Relaxed surfaces of KBiO3 (Fd-3m)

Miller indices refer to the conventional cell with roughly a = 11.0 Å. A slab's termination, or an adsorbate's site, needn't be the most stable one. Unless it was free, the lattice is the bulk crystal's, which may come from another functional.

A (111) slab with Bi2O3 beyond the crystal's formula (Bi9K7O24), relaxed in r2SCAN:
40
Lattice="7.7682 0 0 -3.8841 6.7274 0 0 0 28.2454" pbc="T T F"
Bi 5.826 1.121 7.934
K -1.943 5.607 8.286
O 4.252 0.213 8.869
O 7.4 0.212 8.869
O 5.826 2.939 8.869
K 1.944 3.362 10.319
O 1.942 0.624 10.453
O -0.43 4.733 10.452
O 4.315 4.733 10.453
Bi -1.942 3.373 10.971
Bi -3.876 6.723 10.972
Bi -0.008 6.723 10.971
O -0.381 2.022 11.376
O 4.266 2.022 11.376
O 1.942 6.046 11.376
O -1.942 3.807 13.024
O -3.501 6.506 13.025
O -0.384 6.506 13.024
K 0 2.242 14.123
K 3.884 2.242 14.123
Bi -1.942 5.606 14.123
K 1.942 5.606 14.123
O 1.942 0.678 15.221
O -0.383 4.706 15.221
O 4.268 4.706 15.221
O 0.381 2.463 16.869
O 3.502 2.463 16.869
O 1.942 5.166 16.869
Bi 1.942 1.112 17.274
Bi -0.008 4.49 17.274
Bi 3.892 4.49 17.274
O -1.942 3.861 17.792
O -3.454 6.479 17.793
O -0.431 6.479 17.792
K 5.824 1.123 17.926
O 1.942 1.546 19.377
O 0.368 4.273 19.376
O 3.516 4.272 19.377
K -1.941 5.606 19.96
Bi 1.942 3.364 20.311

A (111) slab with Bi2 beyond the crystal's formula (Bi18K16O48), relaxed in r2SCAN:
82
Lattice="7.7682 0 0 0 13.4549 0 0 0 28.2454" pbc="T T F"
Bi 2 1.094 7.829
Bi 5.823 7.829 7.861
K 5.833 12.265 8.248
K 1.984 5.627 8.26
O 0.338 0.311 8.759
O 3.572 0.25 8.799
O 1.838 2.924 8.762
O 4.255 6.923 8.812
O 7.377 6.875 8.794
O 5.83 9.641 8.805
K 6.862 2.767 8.876
K 1.943 10.079 10.225
O 5.832 0.713 10.429
O 0.349 4.677 10.423
O 3.476 4.699 10.439
O 1.928 7.306 10.392
O 4.332 11.471 10.391
O 7.323 11.472 10.378
Bi 1.931 3.375 10.947
Bi 3.869 6.729 10.93
Bi 7.758 6.709 10.92
Bi 5.823 10.087 10.924
Bi 3.903 13.445 10.934
Bi 7.762 13.434 10.94
O 0.33 2.04 11.284
O 7.399 8.748 11.292
O 4.237 8.761 11.319
O 1.945 12.759 11.294
O 3.434 1.987 11.39
O 5.812 6.072 11.385
K 5.646 3.412 11.518
O 1.932 3.801 13.002
O 0.381 6.501 12.98
O 3.504 6.495 12.989
O 5.843 10.531 12.981
O 4.276 13.236 12.989
O 7.389 13.238 12.994
K 0.174 9.077 13.946
K 3.808 9.032 14.016
Bi 1.942 5.606 14.123
K 5.826 5.606 14.123
K 1.942 12.334 14.123
Bi 5.826 12.334 14.123
K 0.076 2.181 14.229
K 3.71 2.135 14.299
O 1.952 7.411 15.244
O 5.809 0.681 15.264
O 0.38 4.717 15.257
O 3.503 4.712 15.265
O 4.263 11.429 15.251
O 7.376 11.431 15.256
K 6.007 7.8 16.727
O 7.415 2.451 16.926
O 5.841 5.141 16.86
O 0.45 9.226 16.855
O 4.254 2.464 16.953
O 3.554 9.172 16.961
O 1.939 11.908 16.952
Bi 5.829 1.126 17.322
Bi 0.015 4.483 17.316
Bi 3.894 4.503 17.325
Bi 1.953 7.837 17.299
Bi 3.89 11.233 17.305
Bi 7.75 11.223 17.311
O 0.408 6.514 17.806
O 3.535 6.535 17.823
O 5.821 10.5 17.816
O 1.956 3.907 17.854
O 4.329 13.195 17.867
O 7.32 13.196 17.854
K 1.941 1.133 18.021
O 5.823 1.572 19.441
O 7.397 4.289 19.434
K 4.791 8.446 19.369
O 0.312 10.962 19.446
O 4.275 4.337 19.451
O 2.047 8.289 19.483
O 3.546 10.902 19.486
K 1.9 5.586 19.985
K 5.82 12.402 19.998
Bi 5.829 3.384 20.384
Bi 1.884 10.118 20.416

A (111) slab with Bi4K2 beyond the crystal's formula (Bi20K18O48), relaxed in r2SCAN:
86
Lattice="7.7682 0 0 0 13.4549 0 0 0 29.199" pbc="T T F"
K 5.826 6.054 7.33
O 0.413 6.925 7.579
O 3.47 6.924 7.579
Bi 1.942 5.689 8.118
Bi 0.068 9.069 8.1
Bi 3.816 9.07 8.098
K 1.943 12.629 8.091
O 5.826 8.545 8.271
O 4.169 11.368 8.383
O 7.484 11.368 8.383
Bi 5.827 12.592 8.42
Bi 5.826 2.792 8.77
O 5.826 4.645 9.528
O 4.42 1.87 10.032
O 7.232 1.871 10.033
O 0.381 8.812 10.124
O 3.502 8.812 10.123
O 1.942 6.017 10.163
O 5.827 12.637 10.475
K 5.826 7.492 11.037
Bi 1.942 7.867 11.335
K 3.968 4.526 11.413
K 7.684 4.526 11.413
Bi 5.826 1.032 11.544
K 0.001 11.143 11.501
K 3.884 11.142 11.501
K 1.942 1.211 11.608
O 0.383 6.975 12.417
O 3.501 6.975 12.417
O 5.826 2.867 12.509
O 1.942 9.621 12.49
O 4.206 0.255 12.56
O 7.446 0.255 12.56
O 4.28 4.705 14.089
O 7.372 4.705 14.088
O 5.826 7.396 14.067
O 0.393 11.448 14.149
O 3.491 11.448 14.149
O 1.942 0.674 14.224
Bi 0.005 6.74 14.505
Bi 3.879 6.74 14.505
K 1.942 3.364 14.599
Bi 5.826 3.364 14.599
Bi 1.942 10.091 14.599
K 5.826 10.091 14.599
Bi 0.005 13.443 14.694
Bi 3.879 13.443 14.694
O 1.942 6.054 14.975
O 4.28 2.022 15.111
O 7.372 2.022 15.11
O 0.393 8.734 15.05
O 3.491 8.734 15.05
O 5.826 12.787 15.132
O 4.206 6.473 16.639
O 7.446 6.473 16.639
O 5.826 3.86 16.69
O 1.942 10.561 16.709
O 0.383 13.207 16.782
O 3.501 13.207 16.782
K 1.942 5.517 17.591
Bi 5.826 5.695 17.655
K 0 9.04 17.698
K 3.883 9.04 17.698
K 3.969 2.201 17.786
K 7.684 2.201 17.786
Bi 1.942 12.316 17.864
K 5.826 12.69 18.162
O 5.826 7.546 18.724
O 1.942 0.711 19.036
O 0.382 11.371 19.076
O 3.503 11.371 19.075
O 4.42 4.857 19.166
O 7.232 4.857 19.167
O 5.826 2.083 19.671
Bi 5.826 3.935 20.429
Bi 5.826 7.591 20.778
O 4.168 8.815 20.816
O 7.483 8.814 20.816
O 5.826 11.637 20.928
Bi 1.942 1.038 21.081
K 1.941 7.554 21.108
Bi 0.068 11.112 21.101
Bi 3.816 11.113 21.099
O 0.414 13.258 21.62
O 3.471 13.257 21.62
K 5.826 0.674 21.869

A (111) slab with Bi2K2 beyond the crystal's formula (Bi18K18O48), relaxed in r2SCAN:
84
Lattice="7.7682 0 0 0 13.4549 0 0 0 28.2454" pbc="T T F"
Bi 1.941 1.201 7.743
Bi 5.827 7.93 7.742
K 1.947 5.681 8.226
K 5.822 12.407 8.227
O 3.437 0.148 8.688
O 0.44 0.154 8.686
O 1.94 2.983 8.721
O 4.331 6.876 8.687
O 7.329 6.883 8.684
O 5.828 9.711 8.722
K 5.838 4.62 8.783
K 1.931 11.344 8.784
O 0.384 4.705 10.348
O 7.383 11.433 10.349
O 5.82 0.625 10.368
O 3.507 4.698 10.351
O 1.948 7.353 10.367
O 4.259 11.425 10.351
Bi 1.941 3.376 10.884
Bi 0.007 6.719 10.905
Bi 3.885 6.711 10.906
Bi 5.826 10.103 10.884
Bi 3.883 13.438 10.907
Bi 7.762 13.446 10.906
O 5.831 5.95 11.235
O 1.938 12.677 11.236
O 0.407 2.003 11.321
O 3.462 1.994 11.323
K 5.817 3.164 11.349
O 4.305 8.722 11.324
O 7.359 8.731 11.32
K 1.949 9.891 11.352
O 1.942 3.824 12.952
O 0.389 6.516 12.971
O 3.501 6.509 12.972
O 5.827 10.551 12.952
O 4.267 13.236 12.972
O 7.38 13.243 12.971
K 0 2.244 14.123
K 3.884 2.241 14.122
Bi 1.942 5.606 14.123
K 5.826 5.606 14.123
K 0 8.971 14.124
K 3.884 8.968 14.123
K 1.942 12.334 14.123
Bi 5.826 12.334 14.123
O 5.825 0.661 15.293
O 0.383 4.704 15.273
O 3.495 4.696 15.274
O 1.942 7.388 15.294
O 4.273 11.425 15.274
O 7.385 11.432 15.273
K 1.935 1.321 16.893
O 4.293 2.481 16.926
O 7.347 2.49 16.921
K 5.835 8.049 16.896
O 0.422 9.219 16.922
O 3.477 9.209 16.925
O 5.822 5.262 17.011
O 1.946 11.99 17.01
Bi 3.877 4.494 17.34
Bi 7.767 4.501 17.339
Bi 0.001 11.229 17.339
Bi 3.891 11.222 17.34
Bi 5.826 1.109 17.361
Bi 1.943 7.837 17.362
O 1.936 3.859 17.878
O 0.377 6.515 17.895
O 3.5 6.507 17.897
O 5.832 10.588 17.878
O 4.27 13.235 17.896
O 7.393 13.242 17.894
O 5.824 1.501 19.523
K 5.814 6.592 19.463
O 1.944 8.229 19.525
K 1.953 13.323 19.461
O 4.323 4.329 19.561
O 7.321 4.336 19.558
O 0.447 11.064 19.557
O 3.444 11.059 19.559
K 1.938 5.532 20.019
K 5.83 12.26 20.019
Bi 5.825 3.282 20.503
Bi 1.943 10.011 20.502
